Relaxed structures: Ga5As3Te3

In Ga5As3Te3, one Ga atom in 15 (next to 3 As and 1 Te) was replaced by Ge or Cd. All runs used one cell of 33 atoms, in which the atoms and the lattice relaxed.

Ge substituting for Ga (next to 3 As and 1 Te) in Ga5As3Te3 (Pmm2), 1 in 15, relaxed in r2SCAN:
33
Lattice="-4.1101 -0.0044 -5.8347 8.2132 -0.0057 -5.8299 0.0014 -12.3042 -0.0103" pbc="T T T"
Ga 4.096 -8.242 -11.54
Ga 4.105 -4.069 -11.535
As 4.04 -10.335 -10.223
As 4.103 -1.997 -10.185
Te 4.108 -6.159 -10.029
Ga 2.03 -10.376 -8.777
Ga 2.052 -1.947 -8.776
Te 2.068 -8.115 -7.414
Te 6.146 -8.033 -7.373
Te 2.052 -4.193 -7.387
Te 6.157 -4.205 -7.381
As -2.053 -0.01 -7.258
As 2.056 -0.014 -7.266
As 6.154 -0.047 -7.238
Ga 0.007 -0.019 -5.848
Ga 4.094 -0.01 -5.833
Ga 0.018 -8.247 -5.725
Ga 4.092 -8.241 -5.692
Ga -0.001 -4.061 -5.704
Ga 4.101 -4.057 -5.699
As 0.063 -10.33 -4.385
As 4.108 -10.329 -4.363
As 0.004 -1.99 -4.348
As 4.104 -1.986 -4.344
Te 0.007 -6.163 -4.214
Te 4.098 -6.148 -4.195
Ge -2.058 -10.343 -2.952
Ga -2.058 -1.955 -2.952
Ga 2.076 -10.374 -2.942
Ga 2.054 -1.947 -2.93
Te 2.054 -8.127 -1.554
Te 2.055 -4.195 -1.552
Ga 0.003 -0.015 -0.013

Ge substituting for Ga (next to 3 As and 1 Te) in Ga5As3Te3 (Pmm2), 1 in 15, relaxed in PBEsol:
33
Lattice="-4.0679 -0.0069 -5.7816 8.1282 -0.0109 -5.7762 0.004 -12.2436 -0.0175" pbc="T T T"
Ga 4.054 -8.181 -11.449
Ga 4.055 -4.081 -11.429
As 4.036 -10.28 -10.146
As 4.059 -2.008 -10.097
Te 4.068 -6.141 -9.869
Ga 2.029 -10.309 -8.695
Ga 2.032 -1.964 -8.684
Ge 6.085 -10.245 -8.642
Te 2.044 -8.023 -7.37
Te 2.035 -4.246 -7.356
Te 6.092 -7.821 -7.345
Te 6.092 -4.298 -7.348
As 6.095 -0.079 -7.19
As -2.032 -0.018 -7.207
As 2.033 -0.017 -7.196
Ga -0.007 -0.027 -5.788
Ga 4.061 -0.015 -5.78
Ga 0.001 -8.203 -5.681
Ga 4.071 -8.164 -5.651
Ga -0.002 -4.068 -5.665
Ga 4.061 -4.067 -5.648
As 0.016 -10.279 -4.345
As 4.08 -10.262 -4.346
As 0.001 -2.004 -4.319
As 4.067 -1.993 -4.314
Te 0.019 -6.142 -4.127
Te 4.047 -6.116 -4.082
Ga 2.048 -10.301 -2.926
Ga -2.036 -2 -2.916
Ga 2.033 -1.968 -2.906
Te 2.031 -8.02 -1.591
Te 2.026 -4.244 -1.571
Ga 0.009 -0.023 -0.014

Cd substituting for Ga (next to 3 As and 1 Te) in Ga5As3Te3 (Pmm2), 1 in 15, relaxed in r2SCAN:
33
Lattice="-4.0618 0.0048 -5.8799 8.1262 0.0042 -5.8819 0.0006 -12.3635 0.0097" pbc="T T T"
Ga 4.012 -8.324 -11.621
Ga 4.072 -4.022 -11.591
As 3.994 -10.38 -10.321
As 4.092 -1.979 -10.23
Te 4.23 -6.168 -10.124
Ga 2.034 -10.44 -8.88
Cd 6.1 -10.344 -8.793
Ga 2.04 -1.932 -8.845
Ga 6.097 -1.941 -8.772
Te 2.076 -8.156 -7.513
Te 6.071 -7.957 -7.357
Te 2.028 -4.193 -7.448
Te 6.108 -4.216 -7.401
As -2.04 -12.353 -7.303
As 6.092 -0.061 -7.257
As 2.047 -0.004 -7.343
Ga 0.024 -12.345 -5.9
Ga 4.073 -0.033 -5.885
Ga 8.096 -0.013 -5.877
Ga 0.062 -8.364 -5.822
Ga 0.002 -4.007 -5.751
Ga 4.06 -8.321 -5.739
Ga 4.051 -4.041 -5.735
As 0.085 -10.372 -4.446
As 4.061 -10.397 -4.388
As -0.011 -1.964 -4.368
As 4.044 -1.994 -4.36
Te 0.001 -6.2 -4.311
Te 3.884 -6.174 -4.238
Ga 2.042 -10.447 -2.986
Ga 2.019 -1.929 -2.935
Te 2.015 -8.211 -1.547
Te 2.017 -4.188 -1.545

Cd substituting for Ga (next to 3 As and 1 Te) in Ga5As3Te3 (Pmm2), 1 in 15, relaxed in PBEsol:
33
Lattice="-4.0415 0.0048 -5.8213 8.0863 0.0037 -5.8236 0.0012 -12.2751 0.0094" pbc="T T T"
Ga 4.003 -8.241 -11.496
Ga 4.059 -4.017 -11.473
As 3.993 -10.296 -10.207
As 4.076 -1.975 -10.127
Te 4.266 -6.125 -9.96
Ga 2.023 -10.343 -8.79
Ga 2.026 -1.944 -8.757
Cd 6.076 -10.229 -8.682
Ga 6.073 -1.948 -8.676
Te 2.064 -8.029 -7.48
Te 2.015 -4.236 -7.418
Te 6.047 -7.837 -7.295
Te 6.084 -4.241 -7.349
As 2.032 -0.005 -7.273
As -2.03 -12.267 -7.232
As 6.067 -0.046 -7.194
Ga 0.021 -12.257 -5.837
Ga 0.067 -8.277 -5.772
Ga 4.051 -0.035 -5.831
Ga 8.061 -0.014 -5.813
Ga 4.027 -8.237 -5.687
Ga 0.005 -4.006 -5.705
Ga 4.023 -4.044 -5.688
As 0.071 -10.282 -4.399
As 4.039 -10.314 -4.355
As -0.012 -1.965 -4.333
As 4.021 -1.995 -4.329
Te -0.006 -6.157 -4.208
Te 3.811 -6.134 -4.141
Ga 2.03 -10.352 -2.954
Ga 2.009 -1.941 -2.905
Te 2.004 -8.093 -1.558
Te 2.003 -4.223 -1.56
